Relaxed point defects in CuHf15Sr16O45F3 (P1)

Each is one defect in a periodic cell, named by the atoms that it adds and removes. Nearby atoms may have rearranged, and its site needn't be the most stable one. Unless it was free, the lattice is the bulk crystal's, which may come from another functional.

F in place of one O atom (Cu4F13Hf60O179Sr64, charge +1), relaxed in r2SCAN:
320
Lattice="-11.5359 -11.6312 0.0129 11.5423 -11.6375 0.0106 11.5375 -0.0203 16.3568" pbc="T T T"
Hf -0.01 -20.381 0.032
Hf -2.885 -17.455 0.03
Hf 2.869 -17.458 0.018
Hf -2.881 -11.634 0.021
Hf 0.012 -8.751 0.024
Hf -2.885 -5.817 0.02
Hf 2.885 -5.823 0.009
Hf 0.036 -2.916 0.137
Hf 0.035 -14.551 0.153
O 4.167 -4.199 0.248
O 4.491 -18.759 0.345
O -1.278 -18.744 0.266
O -1.565 -15.851 0.337
O 4.178 -15.853 0.259
O -1.279 -12.95 0.315
O 10.27 -12.957 0.304
O -7.035 -12.904 0.289
O 4.503 -12.916 0.284
O -1.618 -10.011 0.309
O 4.118 -9.996 0.291
O 9.913 -10.019 0.3
O -1.294 -7.125 0.269
O 4.498 -7.097 0.31
O -1.566 -4.22 0.313
O -7.365 -10.003 0.367
F -5.292 -8.967 1.93
O 6.208 -9.002 1.907
O 2.461 -17.433 2.04
Sr 5.707 -17.234 2.015
Sr -2.911 -14.453 2.042
Sr 8.638 -14.461 2.029
Sr 2.985 -14.433 2.046
Sr 0.007 -11.464 2.012
Sr 11.534 -11.471 2.003
O -3.263 -5.883 2.047
O 2.497 -5.815 2.04
Sr 5.718 -5.618 2.041
Sr 2.981 -2.791 2.037
O 0.358 -20.451 2.072
Sr 2.931 -20.188 2.087
O -3.254 -17.545 2.064
Sr -0.055 -17.357 2.077
O -5.457 -14.599 2.067
O 0.462 -14.637 2.09
O 6.09 -14.63 2.066
O -9.018 -11.762 2.074
O 2.543 -11.771 2.083
O -3.292 -11.673 2.068
O 8.258 -11.707 2.066
Sr -5.829 -11.449 2.122
Sr 5.719 -11.421 2.117
O 0.39 -8.818 2.062
Sr -2.84 -8.583 2.112
Sr 8.636 -8.605 2.087
Sr 3.024 -8.51 2.111
Sr -0.021 -5.719 2.055
O 0.455 -3.002 2.076
Cu 6.015 -8.128 3.596
F 4.08 -21.717 3.731
O 4.299 -18.78 3.668
O -1.229 -18.714 3.844
O -1.613 -15.801 3.782
O 9.928 -15.818 3.784
O -1.211 -12.907 3.755
O 10.332 -12.914 3.756
F 4.049 -10.062 3.803
O -1.631 -10.013 3.843
O 9.87 -10.01 3.849
O -1.17 -7.05 3.818
O 4.416 -7.022 3.798
O 4.143 -15.813 3.866
O -7.006 -12.857 3.884
O 4.537 -12.884 3.911
O 4.114 -4.122 3.866
Cu 5.979 -19.353 4.033
Hf 2.868 -17.456 4.097
Hf -0.015 -14.595 4.143
Hf 5.785 -14.562 4.122
Hf -2.781 -11.726 4.078
Hf 2.808 -11.746 4.142
Hf 8.757 -11.746 4.079
Hf 14.348 -11.739 4.131
Hf 0.012 -8.724 4.099
Hf 11.519 -8.734 4.098
Hf -2.868 -5.84 4.104
Hf 2.895 -5.81 4.107
Hf 8.658 -5.837 4.115
Hf -0.01 -2.965 4.133
Hf 5.772 -2.911 4.115
O -4.106 -13.297 4.345
O -3.783 -7.629 4.323
O 7.018 -4.547 4.345
O 1.572 -19.076 4.386
O 1.242 -16.181 4.431
O 7.035 -16.208 4.388
O 1.628 -13.311 4.45
O 7.433 -13.318 4.357
F -4.513 -10.533 4.402
O 1.274 -10.382 4.382
O 12.814 -10.369 4.362
O 1.626 -7.462 4.378
O 1.234 -4.549 4.423
O 1.625 -1.669 4.433
F 7.041 -10.541 4.451
O 7.541 -7.425 4.538
Sr 5.831 -6.121 6.024
Sr 2.876 -20.46 6.102
Sr 0.026 -17.632 6.144
O 3.282 -17.439 6.148
O -0.441 -14.433 6.125
O 11.097 -14.437 6.122
O -2.524 -11.594 6.126
O 9.026 -11.617 6.13
O 3.281 -11.487 6.147
O 14.821 -11.46 6.129
Sr 8.59 -8.927 6.121
Sr 2.88 -8.848 6.1
O -0.361 -8.667 6.143
O 11.164 -8.683 6.142
Sr 0.028 -5.996 6.133
O 5.432 -2.802 6.149
O 9.027 -17.346 6.162
Sr -2.947 -14.71 6.186
Sr 2.874 -14.748 6.182
Sr 8.601 -14.717 6.195
O 5.446 -14.518 6.17
Sr -5.753 -11.806 6.174
Sr 0.025 -11.772 6.206
Sr 5.783 -11.822 6.181
Sr 11.571 -11.774 6.203
Sr -2.922 -8.921 6.152
O 3.289 -5.772 6.155
O 9.06 -5.659 6.157
Sr 2.883 -3.115 6.168
F 5.339 -20.305 6.257
Sr 5.782 -17.493 6.277
F 5.338 -8.707 6.256
O 1.296 -16.183 7.801
O 13.144 -13.238 7.846
O -4.489 -10.324 7.849
O 1.293 -4.552 7.795
O 1.631 -19.105 7.916
O 7.354 -19.065 7.889
O -4.162 -13.258 7.948
O 7.368 -13.252 7.939
O 1.604 -13.243 7.86
O 7.047 -10.342 7.851
O 12.829 -10.339 7.95
O 1.632 -7.468 7.909
O 7.368 -7.463 7.884
O 7.006 -4.578 7.913
O 7.053 -16.175 7.979
O 1.292 -10.34 7.954
Hf 2.864 -17.469 8.201
Hf 8.68 -17.46 8.208
Hf 0.005 -14.566 8.179
Hf 11.559 -14.57 8.174
Hf 5.778 -14.546 8.233
Hf -2.891 -11.644 8.194
Hf 2.882 -11.645 8.203
Hf 8.653 -11.645 8.193
Hf 14.428 -11.644 8.192
Hf 0.004 -8.717 8.178
Hf 11.534 -8.721 8.174
Hf 2.886 -5.828 8.179
Hf 8.655 -5.818 8.175
Hf 5.769 -2.935 8.192
Hf 5.804 -20.366 8.329
Hf 5.805 -8.745 8.323
O 4.492 -12.939 8.445
O 16.034 -12.933 8.438
O -1.601 -10.023 8.43
O 9.935 -10.027 8.433
O 4.503 -18.757 8.489
O 10.278 -18.74 8.473
O 4.175 -15.861 8.457
O 9.909 -15.83 8.463
O -1.272 -12.915 8.49
O 10.263 -12.926 8.495
O 4.203 -10.044 8.513
O 15.736 -10.031 8.496
O 4.499 -7.145 8.483
O 10.272 -7.097 8.452
O 4.143 -4.196 8.482
O 9.886 -4.184 8.467
O 0.441 -14.817 10.093
O 11.982 -14.814 10.091
Sr 8.75 -20.256 10.233
O 2.488 -17.507 10.249
Sr 5.776 -17.287 10.211
O 2.52 -11.741 10.241
O 14.059 -11.734 10.23
O -3.283 -11.636 10.222
O 8.253 -11.641 10.226
Sr 17.268 -11.546 10.244
Sr -0.048 -11.444 10.225
Sr 11.494 -11.446 10.222
O 0.31 -8.809 10.238
O 11.841 -8.805 10.238
Sr 14.393 -8.651 10.208
Sr 2.852 -8.639 10.203
Sr 8.763 -8.61 10.21
O 2.494 -5.886 10.24
Sr 5.764 -5.646 10.17
O 6.153 -3.006 10.233
O 6.227 -20.453 10.27
O 8.309 -17.596 10.269
Sr 11.502 -17.237 10.302
O 6.15 -14.625 10.257
Sr 2.867 -14.428 10.272
Sr 14.413 -14.422 10.269
Sr 8.789 -14.335 10.288
Sr 5.73 -11.551 10.255
O 6.236 -8.832 10.268
O 8.295 -5.961 10.254
Sr 11.479 -5.605 10.292
Sr 8.778 -2.7 10.278
Cu 0.248 -13.944 11.786
Cu 11.776 -13.944 11.782
O 4.565 -18.724 11.945
O 4.569 -7.089 11.94
F 9.798 -15.868 11.987
O 4.105 -15.82 12.031
O 15.647 -15.827 12.035
O 4.553 -12.895 12.028
O 16.09 -12.902 12.013
O -1.36 -12.844 11.981
O 10.173 -12.841 11.99
O 4.149 -9.978 11.951
O 15.688 -9.988 11.951
F 9.792 -4.238 11.983
O 9.881 -21.583 12.062
O 10.31 -18.675 12.079
O 9.872 -9.941 12.059
O 10.3 -7.043 12.068
Hf 8.658 -23.271 12.299
Hf 11.537 -20.368 12.303
Hf 2.989 -17.559 12.268
Hf 8.576 -17.567 12.327
Hf 5.765 -14.554 12.291
Hf 17.305 -14.554 12.273
Hf 2.899 -11.655 12.304
Hf 14.433 -11.659 12.297
Hf 8.653 -11.629 12.291
Hf 5.759 -8.786 12.291
Hf 17.294 -8.791 12.315
Hf 11.54 -8.734 12.298
Hf 2.987 -5.923 12.25
Hf 8.566 -5.937 12.31
O 1.255 -10.364 12.539
O 12.787 -10.373 12.528
O 1.656 -7.486 12.515
O 13.198 -7.49 12.517
O 7.025 -4.572 12.544
O 7.371 -1.647 12.543
O 7.4 -19.136 12.633
F 12.82 -16.35 12.64
O 7.025 -16.209 12.558
O 7.372 -13.277 12.563
O 6.987 -10.371 12.625
O 18.535 -10.379 12.602
O 7.385 -7.5 12.646
F 12.814 -4.714 12.628
O 1.776 -13.238 12.73
O 13.312 -13.246 12.716
Sr 0.054 -11.941 14.207
Sr 11.594 -11.944 14.207
O 11.207 -20.274 14.344
O 14.798 -17.45 14.316
O 9.039 -17.301 14.328
Sr 2.827 -14.75 14.308
Sr 8.64 -14.669 14.288
Sr 14.362 -14.746 14.303
O 5.401 -14.495 14.332
O 16.943 -14.513 14.324
Sr 5.815 -11.842 14.327
Sr 17.34 -11.828 14.316
O 9.031 -11.586 14.347
O 20.587 -11.611 14.335
O 14.836 -11.491 14.34
Sr 2.767 -8.903 14.331
O 5.297 -8.629 14.306
O 11.205 -8.63 14.337
O 16.865 -8.628 14.296
O 14.795 -5.802 14.301
O 9.027 -5.687 14.319
Sr 8.643 -3.037 14.265
Sr 8.646 -20.582 14.368
Sr 5.8 -17.607 14.398
Sr 11.541 -17.639 14.365
F 11.099 -14.524 14.44
O 3.314 -11.457 14.352
Sr 8.669 -8.935 14.366
Sr 14.362 -8.908 14.359
Sr 11.542 -6.004 14.356
Sr 5.791 -5.915 14.363
F 11.104 -2.895 14.423
O 7.371 -19.071 16.043
O 12.819 -16.169 16.027
O 7.043 -10.351 16.031
O 18.595 -10.392 15.98
O 12.819 -4.532 16.025
O 13.142 -19.098 16.134
O 7.063 -16.16 16.139
O 1.603 -13.277 16.062
O 7.39 -13.281 16.094
O 13.136 -13.29 16.066
O 18.94 -13.306 16.088
O 1.264 -10.383 16.108
O 12.778 -10.412 16.096
O 13.141 -7.454 16.123
O 7.333 -7.44 16.071
O 7.054 -4.533 16.121
Hf 5.734 -8.752 16.244
Hf 5.768 -14.546 16.366
Hf 17.308 -14.544 16.355
Hf 20.187 -11.667 16.364
Hf 2.891 -11.648 16.365
Hf 14.427 -11.649 16.36
Hf 17.315 -8.771 16.35

O in place of one F atom (Cu4F11Hf60O181Sr64, charge -1), relaxed in r2SCAN:
320
Lattice="-11.5359 -11.6312 0.0129 11.5423 -11.6375 0.0106 11.5375 -0.0203 16.3568" pbc="T T T"
Hf 0.004 -20.386 0.039
Hf -2.879 -17.459 0.024
Hf 0.005 -8.746 0.018
Hf -2.884 -5.814 0.017
Hf 0.043 -14.549 0.15
Hf 0.036 -2.915 0.132
O 4.17 -15.832 0.246
O 4.16 -4.194 0.238
O -1.266 -18.737 0.26
O 4.502 -18.728 0.319
O -1.562 -15.846 0.33
O -7.032 -12.9 0.277
O -1.269 -12.949 0.306
O 4.505 -12.904 0.272
O 10.286 -12.946 0.27
O -7.421 -9.988 0.288
O -1.627 -10.004 0.304
O 4.108 -9.972 0.274
O 9.908 -10 0.307
O -1.274 -7.108 0.256
O 4.494 -7.08 0.278
O -1.57 -4.211 0.321
O -5.327 -8.992 1.904
O 6.174 -8.896 1.886
O 2.492 -17.452 2.044
Sr 5.726 -17.246 2.046
Sr -2.915 -14.451 2.025
Sr 3.001 -14.408 2.035
O 8.292 -11.74 2.027
Sr 0 -11.458 1.995
Sr 11.494 -11.472 2.04
O -3.258 -5.926 2.047
O 2.493 -5.819 2.03
Sr 2.981 -2.789 2.033
O 0.412 -20.436 2.067
Sr 3.017 -20.142 2.116
O -3.248 -17.548 2.058
Sr -0.031 -17.361 2.07
O -5.458 -14.615 2.062
O 0.472 -14.633 2.086
O 6.082 -14.63 2.058
Sr 8.644 -14.409 2.065
O -9.013 -11.759 2.076
O 2.519 -11.759 2.074
O -3.278 -11.693 2.062
Sr -5.814 -11.411 2.104
O 0.39 -8.817 2.056
Sr -2.899 -8.595 2.083
Sr 8.606 -8.622 2.138
Sr 3.018 -8.492 2.089
Sr -0.038 -5.713 2.073
Sr 5.729 -5.671 2.053
O 0.466 -3.009 2.066
Sr 5.774 -11.322 2.217
Cu 6.018 -19.755 3.606
Cu 6 -8.213 3.696
F 4.051 -21.681 3.804
O -1.21 -18.703 3.839
O 4.413 -18.653 3.803
O -1.615 -15.781 3.763
O 9.93 -15.816 3.775
O -1.199 -12.895 3.752
O 10.34 -12.924 3.764
O -1.668 -9.994 3.841
F 3.989 -10.026 3.799
O 9.947 -10.026 3.823
O -1.224 -7.081 3.824
O 4.402 -7.036 3.797
O 4.104 -15.754 3.871
O 4.527 -12.855 3.883
O -6.991 -12.843 3.883
O 4.116 -4.126 3.865
Hf -2.86 -17.453 4.125
Hf 2.891 -17.439 4.111
Hf -0.008 -14.595 4.14
Hf 11.509 -14.571 4.13
Hf 5.781 -14.544 4.121
Hf -2.778 -11.733 4.074
Hf 2.798 -11.742 4.134
Hf 8.647 -11.664 4.094
Hf -0.005 -8.731 4.089
Hf 11.54 -8.735 4.09
Hf -2.88 -5.831 4.11
Hf 2.885 -5.807 4.1
Hf 5.773 -2.909 4.106
Hf 2.808 -0.105 4.12
O 7.004 -16.208 4.35
O 7.452 -13.362 4.332
O -4.103 -13.296 4.345
O 7.029 -4.533 4.344
O 1.616 -19.084 4.385
O 1.225 -16.186 4.435
O 7.085 -10.508 4.391
O 1.24 -10.392 4.375
O 12.828 -10.37 4.382
O 1.598 -7.453 4.365
O 1.235 -4.548 4.412
O 1.641 -1.676 4.429
O 1.627 -13.31 4.454
F -4.49 -10.523 4.452
O -3.989 -7.43 4.536
O 7.541 -7.383 4.527
Sr 5.833 -17.755 6.031
Sr 5.83 -6.11 6.018
Sr 2.872 -20.484 6.104
Sr 0.038 -17.643 6.144
O 11.116 -14.452 6.13
O -0.446 -14.426 6.122
Sr 5.811 -11.744 6.1
O -2.51 -11.609 6.125
O 3.268 -11.467 6.137
O 14.825 -11.484 6.137
Sr 8.525 -8.973 6.056
Sr -2.938 -8.92 6.12
Sr 2.861 -8.842 6.088
O -0.364 -8.67 6.138
O 11.166 -8.673 6.135
Sr 0.032 -5.982 6.123
O 5.427 -2.805 6.147
O 3.288 -17.406 6.162
O 9.067 -17.292 6.164
Sr -2.945 -14.704 6.187
Sr 2.888 -14.749 6.18
Sr 8.608 -14.691 6.173
O 5.432 -14.444 6.158
Sr -5.759 -11.813 6.178
Sr 0.031 -11.775 6.212
Sr 11.551 -11.783 6.169
O 9.053 -11.655 6.156
O 3.282 -5.777 6.153
O 9.077 -5.633 6.154
Sr 2.866 -3.121 6.162
F 5.333 -20.337 6.261
F 5.311 -8.683 6.272
O 1.287 -16.191 7.804
O -4.491 -10.34 7.844
O 1.288 -4.561 7.803
O 1.633 -19.104 7.913
O 7.373 -19.098 7.888
O 7.004 -16.219 7.923
O -4.162 -13.262 7.946
O 13.148 -13.25 7.857
O 1.601 -13.24 7.854
O 7.048 -10.341 7.868
O 12.832 -10.34 7.946
O 1.632 -7.469 7.905
O 7.366 -7.458 7.87
O 7.006 -4.58 7.908
O 7.386 -13.275 7.966
O 1.29 -10.336 7.955
Hf 2.886 -17.463 8.187
Hf 8.659 -17.445 8.18
Hf 0.01 -14.57 8.174
Hf 5.775 -14.562 8.193
Hf 11.551 -14.57 8.18
Hf 8.658 -11.653 8.186
Hf 14.422 -11.652 8.191
Hf -2.888 -11.644 8.188
Hf 2.895 -11.647 8.195
Hf -0.001 -8.712 8.171
Hf 11.526 -8.723 8.161
Hf 2.884 -5.831 8.181
Hf 8.66 -5.821 8.166
Hf 5.769 -2.939 8.19
Hf 5.808 -20.378 8.331
Hf 5.805 -8.741 8.331
O 16.037 -12.937 8.444
O -1.603 -10.022 8.427
O 9.941 -10.032 8.445
O 4.501 -18.778 8.489
O 10.273 -18.733 8.459
O 4.145 -15.835 8.49
O 9.893 -15.82 8.479
O -1.272 -12.916 8.493
O 4.48 -12.947 8.465
O 10.274 -12.929 8.518
O 4.2 -10.038 8.518
O 15.741 -10.045 8.504
O 4.498 -7.138 8.498
O 10.278 -7.09 8.456
O 4.142 -4.198 8.48
O 9.884 -4.18 8.466
O 0.444 -14.817 10.088
O 11.991 -14.83 10.094
Sr 8.758 -20.24 10.218
O 2.488 -17.519 10.244
Sr 5.773 -17.28 10.176
O 6.157 -14.645 10.244
O 2.511 -11.734 10.234
O 14.054 -11.741 10.231
O -3.283 -11.636 10.216
Sr 5.739 -11.552 10.24
O 8.259 -11.644 10.231
Sr 17.271 -11.551 10.243
Sr -0.044 -11.437 10.216
Sr 11.491 -11.441 10.218
O 0.307 -8.797 10.234
O 11.847 -8.802 10.233
Sr 2.853 -8.642 10.206
Sr 8.757 -8.614 10.207
Sr 14.389 -8.644 10.194
O 8.299 -5.956 10.246
O 2.487 -5.886 10.239
Sr 5.771 -5.65 10.174
O 6.156 -3.008 10.23
O 6.239 -20.465 10.266
O 8.303 -17.589 10.258
Sr 11.494 -17.244 10.289
Sr 2.875 -14.419 10.263
Sr 14.413 -14.425 10.267
Sr 8.781 -14.33 10.283
O 6.236 -8.823 10.268
Sr 11.49 -5.607 10.278
Sr 8.78 -2.697 10.271
Cu 0.245 -13.942 11.778
Cu 11.784 -13.947 11.778
O 4.572 -18.721 11.926
O 4.15 -9.982 11.949
O 15.688 -9.986 11.937
O 4.569 -7.089 11.93
F 9.799 -15.866 11.98
O 4.106 -15.82 12.025
O 15.647 -15.824 12.024
O 4.555 -12.897 12.014
O 16.093 -12.902 12.008
O -1.36 -12.838 11.969
O 10.182 -12.843 11.985
F 9.795 -4.233 11.967
O 9.881 -21.574 12.05
O 10.312 -18.672 12.07
O 9.877 -9.941 12.05
O 10.309 -7.037 12.059
Hf 2.99 -5.925 12.249
Hf 8.661 -23.264 12.294
Hf 11.544 -20.367 12.307
Hf 2.993 -17.559 12.254
Hf 8.576 -17.565 12.317
Hf 5.769 -14.556 12.273
Hf 2.897 -11.655 12.294
Hf 14.437 -11.658 12.294
Hf 8.658 -11.633 12.286
Hf 5.757 -8.789 12.318
Hf 17.295 -8.789 12.305
Hf 11.542 -8.732 12.29
Hf 8.572 -5.934 12.305
Hf 5.765 -2.921 12.265
O 1.249 -10.369 12.524
O 12.79 -10.372 12.525
O 1.664 -7.49 12.518
O 13.203 -7.493 12.514
O 7.024 -4.577 12.542
O 7.376 -1.648 12.534
O 7.405 -19.138 12.624
F 12.82 -16.352 12.638
O 7.028 -16.21 12.556
O 7.378 -13.282 12.557
O 6.995 -10.377 12.616
O 18.531 -10.381 12.6
O 7.401 -7.503 12.622
F 12.814 -4.718 12.616
O 1.779 -13.244 12.714
O 13.318 -13.247 12.716
Sr 0.061 -11.947 14.208
Sr 11.605 -11.946 14.207
O 11.205 -20.266 14.341
O 14.801 -17.437 14.308
O 9.049 -17.298 14.318
Sr 2.832 -14.746 14.298
Sr 8.643 -14.674 14.282
Sr 14.372 -14.747 14.305
O 5.407 -14.503 14.322
O 16.943 -14.502 14.318
Sr 5.799 -11.832 14.322
Sr 17.344 -11.83 14.321
O 9.057 -11.6 14.337
O 20.596 -11.593 14.32
O 3.297 -11.482 14.337
O 14.839 -11.484 14.335
O 5.321 -8.62 14.296
O 11.201 -8.631 14.329
O 16.852 -8.615 14.276
Sr 11.545 -6.007 14.349
O 14.793 -5.799 14.288
O 9.041 -5.671 14.308
Sr 8.641 -3.04 14.266
Sr 8.656 -20.575 14.366
Sr 5.799 -17.594 14.389
Sr 11.551 -17.644 14.366
F 11.104 -14.525 14.435
Sr 2.818 -8.905 14.359
Sr 8.651 -8.943 14.356
Sr 14.357 -8.907 14.354
Sr 5.797 -5.964 14.382
F 11.104 -2.904 14.411
O 7.369 -19.056 16.008
O 12.819 -16.169 16.029
O 7.056 -10.384 15.976
O 18.599 -10.373 15.976
O 7.371 -7.436 16.024
O 12.813 -4.536 16.006
O 13.149 -19.091 16.122
O 7.068 -16.161 16.131
O 1.611 -13.294 16.05
O 7.4 -13.295 16.088
O 13.142 -13.286 16.057
O 18.945 -13.301 16.053
O 1.236 -10.405 16.081
O 12.774 -10.409 16.087
O 13.144 -7.458 16.113
O 7.056 -4.535 16.113
Hf 5.777 -8.762 16.347
Hf 17.313 -8.757 16.328
Hf 14.423 -17.475 16.371
Hf 5.767 -14.549 16.361
Hf 17.317 -14.537 16.362
Hf 8.653 -11.657 16.361
Hf 20.193 -11.66 16.357
Hf 2.88 -11.643 16.362
Hf 14.44 -11.64 16.364
Hf 14.418 -5.836 16.353
